Relaxed surfaces of Ge5Ni4Ga2 (R-3m)

Miller indices refer to the conventional cell with roughly a = 4.0 Å, c = 34.3 Å. A slab's termination, or an adsorbate's site, needn't be the most stable one. Unless it was free, the lattice is the bulk crystal's, which may come from another functional.

A (0001) slab (2 Ga, 5 Ge and 4 Ni atoms), relaxed in RPBE:
11
Lattice="4.0889 0 0 -2.0445 3.5411 0 0 0 24.182" pbc="T T F"
Ge 0 0 7.085
Ni 2.044 1.18 7.881
Ge 0 2.361 8.724
Ga 2.044 1.18 10.303
Ni 0 2.361 11.272
Ge 0 0 12.091
Ni 2.044 1.18 12.91
Ga 0 2.361 13.879
Ge 2.044 1.18 15.458
Ni 0 2.361 16.301
Ge 0 0 17.097

A (0001) slab with C added as an adsorbate (1 C, 6 Ga, 15 Ge and 12 Ni atoms), relaxed in RPBE with the first 21 atoms held:
34
Lattice="0 7.0823 0 -6.1334 3.5411 0 0 0 24.182" pbc="T T F"
Ge 0 0 5.835
Ge -2.044 3.541 5.835
Ge -4.089 7.082 5.835
Ni -2.044 1.18 6.631
Ni -4.089 4.722 6.631
Ni 0 4.722 6.631
Ge -4.089 2.361 7.474
Ge 0 2.361 7.474
Ge -2.044 5.902 7.474
Ga -2.044 1.18 9.053
Ga -4.089 4.722 9.053
Ga 0 4.722 9.053
Ni -4.089 2.361 10.022
Ni 0 2.361 10.022
Ni -2.044 5.902 10.022
Ge 0 0 10.841
Ge -2.044 3.541 10.841
Ge -4.089 7.082 10.841
Ni -2.044 1.18 11.66
Ni -4.089 4.722 11.66
Ni 0 4.722 11.66
Ga -0.03 2.333 12.62
Ga -1.967 5.958 12.641
Ga -4.084 9.415 12.646
Ge -4.018 4.746 14.14
Ge -0.072 4.607 14.221
Ge -2.16 8.25 14.291
Ni -6.128 5.761 15.035
Ni -2.125 5.853 15.059
Ni -4.297 9.553 15.066
C -5.456 4.044 15.438
Ge -2.026 3.47 15.921
Ge -4.158 7.152 15.962
Ge -0.221 6.311 16.6

A (0001) slab with C added as an adsorbate (1 C, 6 Ga, 15 Ge and 12 Ni atoms), relaxed in RPBE with the first 21 atoms held:
34
Lattice="0 7.0823 0 -6.1334 3.5411 0 0 0 24.182" pbc="T T F"
Ge 0 0 5.835
Ge -2.044 3.541 5.835
Ge -4.089 7.082 5.835
Ni -2.044 1.18 6.631
Ni -4.089 4.722 6.631
Ni 0 4.722 6.631
Ge -4.089 2.361 7.474
Ge 0 2.361 7.474
Ge -2.044 5.902 7.474
Ga -2.044 1.18 9.053
Ga -4.089 4.722 9.053
Ga 0 4.722 9.053
Ni -4.089 2.361 10.022
Ni 0 2.361 10.022
Ni -2.044 5.902 10.022
Ge 0 0 10.841
Ge -2.044 3.541 10.841
Ge -4.089 7.082 10.841
Ni -2.044 1.18 11.66
Ni -4.089 4.722 11.66
Ni 0 4.722 11.66
Ga -0.046 2.374 12.672
Ga -1.916 6.021 12.669
Ga -4.116 9.346 12.676
Ge -3.935 4.724 14.03
Ge -0.101 4.57 14.325
Ge -2.07 1.277 14.392
Ni -5.936 5.616 15.062
Ni -2.101 5.866 15.062
Ni -4.227 9.458 15.068
C -4.862 4.15 15.907
Ge -4.115 7.089 15.877
Ge -0.398 6.844 16.37
Ge -2.921 3.995 16.497

A (0001) slab (6 Ga, 15 Ge and 12 Ni atoms), relaxed in RPBE with the first 21 atoms held:
33
Lattice="0 7.0823 0 -6.1334 3.5411 0 0 0 24.182" pbc="T T F"
Ge 0 0 5.835
Ge -2.044 3.541 5.835
Ge -4.089 7.082 5.835
Ni -2.044 1.18 6.631
Ni -4.089 4.722 6.631
Ni 0 4.722 6.631
Ge -4.089 2.361 7.474
Ge 0 2.361 7.474
Ge -2.044 5.902 7.474
Ga -2.044 1.18 9.053
Ga -4.089 4.722 9.053
Ga 0 4.722 9.053
Ni -4.089 2.361 10.022
Ni 0 2.361 10.022
Ni -2.044 5.902 10.022
Ge 0 0 10.841
Ge -2.044 3.541 10.841
Ge -4.089 7.082 10.841
Ni -2.044 1.18 11.66
Ni -4.089 4.722 11.66
Ni 0 4.722 11.66
Ga -4.085 2.362 12.639
Ga -6.131 5.901 12.642
Ga -2.043 5.899 12.639
Ge -4.083 4.719 14.207
Ge -6.125 8.263 14.203
Ge -2.039 8.257 14.203
Ni -4.081 2.358 15.054
Ni -6.125 5.898 15.055
Ni -2.038 5.898 15.055
Ge -2.03 3.535 15.849
Ge -6.127 3.538 15.853
Ge -4.083 7.079 15.853

A (0001) slab with CH3 added as an adsorbate (1 C, 6 Ga, 15 Ge, 3 H and 12 Ni atoms), relaxed in RPBE with the first 21 atoms held:
37
Lattice="0 7.0823 0 -6.1334 3.5411 0 0 0 24.182" pbc="T T F"
Ge 0 0 5.835
Ge -2.044 3.541 5.835
Ge -4.089 7.082 5.835
Ni -2.044 1.18 6.631
Ni -4.089 4.722 6.631
Ni 0 4.722 6.631
Ge -4.089 2.361 7.474
Ge 0 2.361 7.474
Ge -2.044 5.902 7.474
Ga -2.044 1.18 9.053
Ga -4.089 4.722 9.053
Ga 0 4.722 9.053
Ni -4.089 2.361 10.022
Ni 0 2.361 10.022
Ni -2.044 5.902 10.022
Ge 0 0 10.841
Ge -2.044 3.541 10.841
Ge -4.089 7.082 10.841
Ni -2.044 1.18 11.66
Ni -4.089 4.722 11.66
Ni 0 4.722 11.66
Ga -4.093 2.363 12.637
Ga 0 2.356 12.636
Ga -2.04 5.904 12.636
Ge -2.054 1.186 14.228
Ge -4.079 4.727 14.227
Ge 0 4.711 14.227
Ni -4.092 2.363 15.039
Ni 0 2.356 15.04
Ni -2.041 5.904 15.04
Ge -6.133 3.541 15.927
Ge -2.045 3.541 15.877
Ge -4.089 7.082 15.877
C -6.132 3.54 17.949
H -0.898 0.518 18.303
H -5.233 4.06 18.304
H -6.132 9.584 18.304
